Relaxed surfaces of FeMn2NaO6 (C2/m)

Miller indices refer to the conventional cell with roughly a = 5.0 Å, b = 8.7 Å, c = 5.7 Å, beta = 107.6°. A slab's termination, or an adsorbate's site, needn't be the most stable one. Unless it was free, the lattice is the bulk crystal's, which may come from another functional.

A (001) slab (4 Fe, 8 Mn, 4 Na and 24 O atoms, net moment 4 μB), relaxed in r2SCAN+U:
40
Lattice="5.0321 0 0 0 8.6453 0 0 0 26.1026" pbc="T T F"
Na 0.871 4.323 7.704
O 1.79 0 9.194
O 4.159 1.548 9.224
O 1.626 2.863 9.249
O 1.626 5.783 9.249
O 4.159 7.097 9.224
O 4.275 4.323 9.27
Fe 0.003 0 10.094
Mn 2.524 1.439 10.19
Mn 2.524 7.206 10.19
Mn 5.03 2.866 10.271
Fe 2.511 4.323 10.346
Mn 5.03 5.779 10.271
O 3.271 0 11.171
O 0.897 1.463 11.19
O 0.897 7.183 11.19
O 3.409 2.808 11.252
O 0.735 4.323 11.283
O 3.409 5.838 11.252
Na 1.642 0 12.984
Na 4.24 4.323 13.119
O 0.114 0 14.819
O 2.472 1.515 14.851
O 4.984 2.86 14.913
O 2.61 4.323 14.932
O 4.984 5.785 14.913
O 2.472 7.13 14.851
Fe 3.37 0 15.757
Mn 0.852 1.457 15.832
Mn 0.852 7.189 15.832
Mn 3.357 2.884 15.912
Mn 3.357 5.762 15.912
Fe 0.846 4.323 16.008
O 1.606 0 16.833
O 4.255 1.46 16.853
O 1.722 2.774 16.878
O 4.091 4.323 16.909
O 1.722 5.871 16.878
O 4.255 7.185 16.853
Na 5.01 0 18.399

A (001) slab (2 Fe, 4 Mn, 2 Na and 12 O atoms, net moment 2.6 μB), relaxed in r2SCAN+U with the first 7 atoms held:
20
Lattice="5.0016 0 0 -2.4702 4.3491 0 0 0 24.2821" pbc="T T F"
Fe 0 0 10.231
Mn 2.518 1.446 10.231
Mn 0.014 2.903 10.231
O 1.737 0.021 11.223
O -0.839 1.52 11.223
O 1.636 2.811 11.231
Na 0.846 1.454 13.051
Na 1.71 2.938 7.68
O 0.884 1.518 9.189
O 3.368 2.832 9.191
O 0.799 4.328 9.191
O 0.015 0.026 14.742
O 2.477 1.37 14.776
O -0.032 2.83 14.776
Mn 4.151 1.39 15.76
Mn -0.842 4.296 15.76
Fe 1.657 2.847 15.854
O 3.272 0 16.712
O 0.757 1.3 16.73
O -1.616 2.845 16.712
